Relaxed structures: In0.1875Al0.125Ga0.6875As0.3125P0.6875/Al0.875Ga0.125As0.8125P0.1875 on GaAs(001)

Each layer is strained to the substrate's lattice, and an alloy is one quasirandom cell.

Bulk In0.1875Al0.125Ga0.6875As0.3125P0.6875, strained in its (001) plane (2 Al, 5 As, 11 Ga, 3 In and 11 P atoms), relaxed in r2SCAN+rVV10:
32
Lattice="7.9917 0 0 0 7.9917 0 0 0 11.0488" pbc="T T T"
Ga 0.046 0.007 0.738
Ga 0.036 3.988 0.743
Ga 3.967 4.073 0.731
In 3.972 7.91 0.716
P 5.991 4.101 2.001
P 2.006 4.022 2.106
P 6.094 7.889 2.085
P 1.92 7.983 2.192
In 5.957 2.025 3.437
Ga 2.022 2.031 3.453
Ga 1.976 5.975 3.476
Al 6.014 5.969 3.463
P 0.012 5.963 4.806
P 3.98 5.982 4.785
As 0.083 2.022 4.92
P 3.896 2.017 4.894
Al 3.957 7.969 6.127
Ga 3.954 4.027 6.199
Ga 0.024 4.079 6.237
Ga 0.034 7.904 6.174
P 5.991 4.089 7.476
As 5.979 7.892 7.499
P 1.983 4.014 7.585
As 2.007 7.976 7.614
In 6.058 2.049 8.956
Ga 1.938 2.06 8.97
Ga 2.032 5.931 8.964
Ga 5.965 5.928 8.95
P 3.99 5.882 10.274
As 3.908 2.099 10.382
As 0.016 5.98 10.355
P 0.095 2.008 10.47

A superlattice of the two layers (23 Al, 25 As, 20 Ga, 5 In and 23 P atoms), relaxed in r2SCAN:
96
Lattice="7.9917 0 0 0 7.9917 0 0 0 33.3741" pbc="T T T"
Ga 0.002 4.018 0.717
Ga 3.991 4.067 0.659
In 3.977 7.927 0.685
Ga 0.018 7.969 0.757
P 2.012 4.013 2.042
P 5.975 4.113 1.991
P 6.071 7.878 2.097
P 1.924 7.988 2.167
Ga 2.021 2.036 3.425
In 5.954 2.03 3.424
Ga 1.987 5.966 3.439
Al 5.999 5.965 3.469
P 0.02 5.956 4.783
P 3.971 5.976 4.783
As 0.086 2.024 4.9
P 3.89 2.019 4.878
Al 3.953 7.971 6.117
Ga 3.952 4.021 6.194
Ga 0.03 4.078 6.226
Ga 0.041 7.901 6.156
P 5.994 4.087 7.468
As 5.982 7.892 7.487
P 1.984 4.012 7.582
As 2.009 7.977 7.609
Ga 5.966 5.925 8.943
In 6.061 2.047 8.955
Ga 1.94 2.062 8.971
Ga 2.035 5.929 8.961
P 3.992 5.88 10.275
As 3.908 2.106 10.387
As 0.02 5.976 10.352
P 0.1 2.014 10.473
Ga 0.051 0.006 11.779
Ga 0.045 3.993 11.806
Ga 3.965 4.078 11.796
In 3.974 7.911 11.764
P 5.997 4.103 13.058
P 6.101 7.892 13.124
P 2.007 4.027 13.193
P 1.92 7.976 13.241
Ga 2.023 2.009 14.518
In 5.972 2.02 14.489
Al 6.022 5.98 14.508
Ga 1.973 5.996 14.567
P 4.011 6.005 15.843
P 3.91 1.994 15.943
P 7.975 5.987 15.902
As 0.085 2.01 15.999
Ga 3.975 4.024 17.203
Al 4.018 7.97 17.229
Al 0.019 4.073 17.295
Al 7.961 7.921 17.296
As 5.968 4.013 18.634
P 5.969 7.976 18.617
As 2.022 4.037 18.691
As 2.017 7.954 18.651
Al 2.006 1.982 20.032
Al 5.981 1.951 19.977
Ga 5.934 6.04 20.034
Al 2.057 6.014 20.122
As 4.012 1.982 21.431
As 7.971 1.983 21.415
As 7.968 6.011 21.436
P 4.02 6.014 21.465
Al 4.009 4.033 22.793
Al 7.976 3.994 22.82
Al 4.042 7.959 22.838
Al 7.942 0.003 22.865
As 2.004 4.002 24.222
As 5.985 3.999 24.233
As 2.005 7.987 24.216
P 5.983 7.988 24.225
Al 2.005 1.987 25.637
Al 5.983 1.952 25.594
Al 1.999 6.005 25.646
Al 5.989 6.039 25.601
As 4.012 1.974 27.044
As 7.972 1.968 27.027
As 4.01 6.016 27.048
As 7.974 6.022 27.032
Ga 4.012 3.992 28.438
Al 7.978 3.998 28.395
Al 4.041 0.001 28.501
Al 7.946 7.987 28.497
As 1.976 3.989 29.813
As 6.018 3.989 29.845
As 1.999 0.002 29.868
P 5.992 7.983 29.882
Al 6.011 1.963 31.235
Al 2.026 5.972 31.242
Al 1.978 2.015 31.261
Ga 5.98 6.009 31.251
As 4.003 2.085 32.607
P 3.989 5.907 32.551
As 7.984 1.985 32.705
As 0.022 6.004 32.659
